Relaxed structures: Pnma GdGaO3(100) on Pm-3m BaZrO3(110)

2 cells of GdGaO3(100) on 3 of BaZrO3(110), with [010] along [1-11]; the film is strained by −2.8% and −4.1% in the plane and +3.6% along its normal. The learned potential PET-MAD placed the film on the substrate, for up to three pairs of terminations. DFT then relaxed up to 6 Å on each side of the interface, with the rest of the substrate held and the rest of the film rigid, and the same atoms of each slab alone.

The interface (21 Ba, 28 Ga, 28 Gd, 147 O and 21 Zr atoms), relaxed in r2SCAN+rVV10:
245
Lattice="4.1947 5.9322 0 -8.3894 5.9322 0 0 0 53.76" pbc="T T F"
O -6.289 4.788 6.901
O -2.095 4.788 6.901
O 2.1 4.788 6.901
O 0.003 2.798 7.842
O -4.192 8.73 7.842
O 0.003 8.73 7.842
Ba 0.002 0.053 7.895
Ba -4.193 5.985 7.895
Ba 0.002 5.985 7.895
Zr -2.096 3.191 7.967
Zr 2.099 3.191 7.967
Zr -2.096 9.123 7.967
O -6.291 7.266 9.289
O -2.097 7.266 9.289
O 2.098 7.266 9.289
O -2.099 4.259 9.615
O 2.096 4.259 9.615
O -2.099 10.191 9.615
Ba -4.194 2.973 10.945
Ba 0.001 2.973 10.945
O -4.194 5.914 10.897
O 0.001 5.914 10.897
Zr -6.292 5.969 10.899
Zr -2.097 5.969 10.899
Zr 2.097 5.969 10.899
Ba -4.194 8.905 10.945
O -4.194 11.846 10.897
O -2.097 1.483 12.397
O -6.292 4.449 12.397
O -2.097 4.449 12.397
O 2.097 4.449 12.397
O -6.292 7.415 12.397
O -2.097 7.415 12.397
Ba 0 0 13.88
O -4.195 2.966 13.88
Zr -2.097 2.966 13.88
O 0 2.966 13.88
Zr 2.097 2.966 13.88
Ba -4.195 5.932 13.88
Ba 0 5.932 13.88
O -4.195 8.898 13.88
Zr -2.097 8.898 13.88
O -2.097 1.483 15.363
O -6.292 4.449 15.363
O -2.097 4.449 15.363
O 2.097 4.449 15.363
O -6.292 7.415 15.363
O -2.097 7.415 15.363
O 0 0 16.846
Ba -4.195 2.966 16.846
Ba 0 2.966 16.846
Zr -6.292 5.932 16.846
O -4.195 5.932 16.846
Zr -2.097 5.932 16.846
O 0 5.932 16.846
Zr 2.097 5.932 16.846
Ba -4.195 8.898 16.846
O -2.097 1.483 18.329
O -6.292 4.449 18.329
O -2.097 4.449 18.329
O 2.097 4.449 18.329
O -6.292 7.415 18.329
O -2.097 7.415 18.329
Ba 0 0 19.812
O -4.195 2.966 19.812
Zr -2.097 2.966 19.812
O 0 2.966 19.812
Zr 2.097 2.966 19.812
Ba -4.195 5.932 19.812
Ba 0 5.932 19.812
O -4.195 8.898 19.812
Zr -2.097 8.898 19.812
O -2.097 1.483 21.295
O -6.292 4.449 21.295
O -2.097 4.449 21.295
O 2.097 4.449 21.295
O -6.292 7.415 21.295
O -2.097 7.415 21.295
Ba 0.022 2.955 22.705
Zr 2.059 5.944 22.744
O -0.01 5.967 22.707
O -4.199 11.835 22.735
Zr -6.281 5.899 22.779
O -4.186 5.935 22.77
Zr -2.095 5.986 22.776
Ba -4.14 8.889 22.834
Ba -0.053 8.908 22.816
O -1.963 4.348 24.115
O -6.211 4.407 24.246
O 2.079 7.348 24.268
O -6.271 7.443 24.27
O 1.951 4.529 24.362
O -2.121 7.336 24.382
Ba 4.125 5.895 25.471
O -4.192 9.084 25.535
Zr -2.058 3.056 25.565
O 0.062 8.796 25.569
O 0.001 2.649 25.727
Zr 2.077 2.98 25.72
Ba -4.258 5.992 25.663
Ba -0.066 6.033 25.742
Zr -2.128 9.04 26.042
O -1.971 4.526 26.932
O -6.675 4.991 26.911
O -5.712 7.653 27.206
O -2.748 7.271 27.468
O 1.371 3.989 27.728
O 3.112 6.481 27.86
O -0.89 9.296 27.908
O 0.373 6.484 28.442
Gd 0.868 1.686 28.519
Ga -4.35 7.659 28.551
Gd -3.192 4.481 28.708
Ga -6.351 4.606 28.747
Ga -0.011 4.678 28.902
O -3.635 9.334 28.855
O -0.92 2.966 28.989
O -4.853 5.875 28.973
Ga 1.95 7.389 29.018
Gd 3.025 4.63 29.275
Gd -1.368 7.681 29.332
O -7.43 5.828 29.927
O -1.542 5.288 30.001
O -5.831 8.215 29.98
O -3.263 2.725 30.053
O 0.919 4.367 30.592
O -1.543 9.724 30.647
O 2.622 6.691 30.652
O -3.272 7.282 30.688
Gd -5.366 6.184 31.215
Gd -1.239 3.221 31.318
O -0.691 7.268 31.585
O -4.923 10.266 31.553
Ga -0.048 0.152 31.747
Ga 2.025 3.113 31.714
Ga -4.303 3.106 31.787
Ga -2.172 6.13 31.781
O 0.521 1.961 31.887
O -3.594 4.867 31.862
Gd -3.154 9.019 32.145
Gd 1.067 6.023 32.206
O -6.938 5.494 32.837
O -5.292 7.849 32.85
O -2.756 2.506 32.878
O -1.082 4.884 32.874
O 1.428 4.002 33.491
O 3.105 6.352 33.488
O -2.766 6.968 33.491
O -1.089 9.318 33.488
Gd 1.054 1.591 34.165
Gd -3.141 4.557 34.165
O 0.518 6.426 34.418
O -3.676 9.392 34.418
Ga -2.183 1.654 34.605
Ga -6.378 4.62 34.605
Ga -0.085 4.62 34.605
Ga -4.28 7.586 34.605
O -0.69 2.814 34.792
O -4.885 5.78 34.792
Gd 2.971 4.684 35.043
Gd -1.223 7.65 35.043
O -3.278 2.89 35.72
O -1.599 5.238 35.719
O -7.473 5.856 35.72
O -5.794 8.204 35.719
O 0.918 4.373 36.351
O 2.594 6.72 36.354
O -3.277 7.339 36.351
O -1.601 9.686 36.354
Gd -1.225 3.202 37.03
Gd -5.42 6.168 37.03
O -0.69 7.264 37.281
O -4.885 10.23 37.281
Ga -0.086 0.172 37.466
Ga -4.281 3.138 37.466
Ga 2.011 3.138 37.466
Ga -2.184 6.104 37.466
O 0.517 1.978 37.655
O -3.677 4.944 37.655
Gd 1.052 6.04 37.907
Gd -3.142 9.006 37.907
O -2.768 2.521 38.582
O -1.088 4.869 38.583
O -6.963 5.487 38.582
O -5.283 7.835 38.583
O 1.428 4.002 39.217
O 3.105 6.352 39.215
O -2.766 6.968 39.217
O -1.089 9.318 39.215
Gd 1.054 1.591 39.891
Gd -3.141 4.557 39.891
O 0.518 6.426 40.144
O -3.676 9.392 40.144
Ga -2.183 1.654 40.332
Ga -6.378 4.62 40.332
Ga -0.085 4.62 40.332
Ga -4.28 7.586 40.332
O -0.69 2.814 40.518
O -4.885 5.78 40.518
Gd 2.971 4.684 40.769
Gd -1.223 7.65 40.769
O -3.278 2.89 41.446
O -1.599 5.238 41.445
O -7.473 5.856 41.446
O -5.794 8.204 41.445
O 0.936 4.372 42.054
O 2.579 6.706 42.057
O -3.259 7.338 42.054
O -1.615 9.672 42.057
Gd -1.223 3.198 42.712
Gd -5.417 6.164 42.712
O -0.7 7.279 43.023
O -4.894 10.245 43.023
Ga -0.096 0.195 43.189
Ga 1.987 3.14 43.19
Ga -4.291 3.161 43.189
Ga -2.208 6.106 43.19
O 0.503 1.981 43.406
O -3.692 4.947 43.406
Gd 1.076 6.022 43.635
Gd -3.119 8.988 43.635
O -2.759 2.501 44.212
O -1.078 4.88 44.214
O -6.954 5.467 44.212
O -5.273 7.846 44.214
O 1.396 4.03 44.901
O 3.061 6.387 44.899
O -2.799 6.996 44.901
O -1.134 9.353 44.899
Gd 0.983 1.643 45.703
Gd -3.212 4.609 45.703
Ga -2.222 1.829 45.933
Ga -0.262 4.601 45.935
Ga -6.416 4.795 45.933
Ga -4.457 7.567 45.935
O 0.756 6.251 46.058
O -3.438 9.217 46.058
O -0.697 2.829 46.365
Gd 3.098 4.597 46.374
O -4.891 5.795 46.365
Gd -1.097 7.563 46.374
O -3.511 2.794 46.913
O -1.601 5.495 46.915
O -7.706 5.76 46.913
O -5.796 8.461 46.915

The strained slab of Pnma GdGaO3(100) alone (28 Ga, 28 Gd and 84 O atoms), relaxed in r2SCAN+rVV10:
140
Lattice="4.1947 5.9322 0 -8.3894 5.9322 0 0 0 32" pbc="T T F"
O 1.43 3.722 6.525
O 3.379 6.478 6.525
O -2.764 6.688 6.525
O -0.816 9.444 6.525
Gd 1.067 1.597 6.964
Gd -3.128 4.563 6.965
O -1.133 3.152 7.07
O -5.327 6.118 7.07
O 0.566 6.399 7.089
O -3.629 9.366 7.089
Ga -2.113 1.518 7.46
Ga -6.309 4.484 7.46
Ga 0.08 4.621 7.459
Ga -4.114 7.588 7.459
Gd 3.044 4.648 7.754
Gd -1.149 7.613 7.754
O -3.224 2.84 8.566
O -1.537 5.227 8.567
O -7.419 5.806 8.567
O -5.732 8.193 8.567
O 0.89 4.331 9.194
O 2.626 6.784 9.193
O -3.305 7.297 9.194
O -1.569 9.75 9.194
Gd -1.248 3.234 9.827
Gd -5.443 6.2 9.827
O -0.711 7.302 10.072
O -4.906 10.268 10.073
Ga -0.07 0.169 10.263
Ga -4.265 3.134 10.263
Ga 2.033 3.144 10.261
Ga -2.162 6.11 10.262
O 0.549 1.962 10.418
O -3.645 4.928 10.418
Gd 1.058 6.053 10.725
Gd -3.137 9.019 10.725
O -2.756 2.535 11.401
O -1.094 4.893 11.403
O -6.951 5.501 11.401
O -5.289 7.859 11.403
O 1.427 4.018 12.023
O 3.104 6.369 12.02
O -2.768 6.984 12.023
O -1.091 9.335 12.02
Gd 1.052 1.608 12.697
Gd -3.143 4.574 12.697
O 0.516 6.443 12.95
O -3.678 9.409 12.95
Ga -2.185 1.67 13.137
Ga -6.379 4.636 13.137
Ga -0.087 4.637 13.137
Ga -4.282 7.603 13.137
O -0.692 2.831 13.324
O -4.887 5.797 13.324
Gd 2.97 4.701 13.575
Gd -1.225 7.667 13.575
O -3.28 2.907 14.252
O -1.601 5.255 14.251
O -7.475 5.873 14.252
O -5.795 8.221 14.251
O 0.916 4.39 14.883
O 2.592 6.737 14.886
O -3.279 7.356 14.883
O -1.602 9.703 14.886
Gd -1.227 3.218 15.562
Gd -5.421 6.185 15.562
O -0.692 7.281 15.813
O -4.887 10.247 15.813
Ga -0.088 0.189 15.998
Ga -4.282 3.155 15.998
Ga 2.009 3.155 15.998
Ga -2.186 6.121 15.998
O 0.516 1.995 16.187
O -3.679 4.961 16.187
Gd 1.051 6.057 16.439
Gd -3.144 9.023 16.439
O -2.769 2.537 17.114
O -1.09 4.886 17.115
O -6.964 5.503 17.114
O -5.285 7.852 17.115
O 1.427 4.018 17.749
O 3.104 6.369 17.747
O -2.768 6.984 17.749
O -1.091 9.335 17.747
Gd 1.052 1.608 18.424
Gd -3.143 4.574 18.424
O 0.516 6.443 18.676
O -3.678 9.409 18.676
Ga -2.185 1.67 18.864
Ga -6.379 4.636 18.864
Ga -0.087 4.637 18.864
Ga -4.282 7.603 18.864
O -0.692 2.831 19.05
O -4.887 5.797 19.05
Gd 2.97 4.701 19.301
Gd -1.225 7.667 19.301
O -3.28 2.907 19.978
O -1.601 5.255 19.977
O -7.475 5.873 19.978
O -5.795 8.221 19.977
O 0.934 4.389 20.586
O 2.578 6.723 20.589
O -3.26 7.355 20.586
O -1.617 9.689 20.589
Gd -1.224 3.215 21.244
Gd -5.419 6.181 21.244
O -0.701 7.296 21.555
O -4.896 10.262 21.555
Ga -0.098 0.212 21.721
Ga -4.293 3.178 21.721
Ga 1.986 3.156 21.722
Ga -2.209 6.123 21.722
O 0.501 1.998 21.938
O -3.694 4.964 21.938
Gd 1.074 6.039 22.167
Gd -3.121 9.005 22.167
O -2.761 2.517 22.744
O -1.08 4.897 22.746
O -6.955 5.484 22.744
O -5.274 7.863 22.746
O 1.394 4.047 23.433
O 3.059 6.404 23.431
O -2.801 7.013 23.433
O -1.136 9.37 23.431
Gd 0.981 1.66 24.235
Gd -3.214 4.626 24.235
Ga -2.223 1.846 24.465
Ga -0.264 4.617 24.467
Ga -6.418 4.812 24.465
Ga -4.459 7.584 24.467
O 0.755 6.267 24.59
O -3.44 9.233 24.59
O -0.698 2.846 24.897
Gd 3.096 4.613 24.906
O -4.893 5.812 24.897
Gd -1.099 7.579 24.906
O -3.513 2.811 25.445
O -1.603 5.512 25.447
O -7.708 5.777 25.445
O -5.798 8.478 25.447
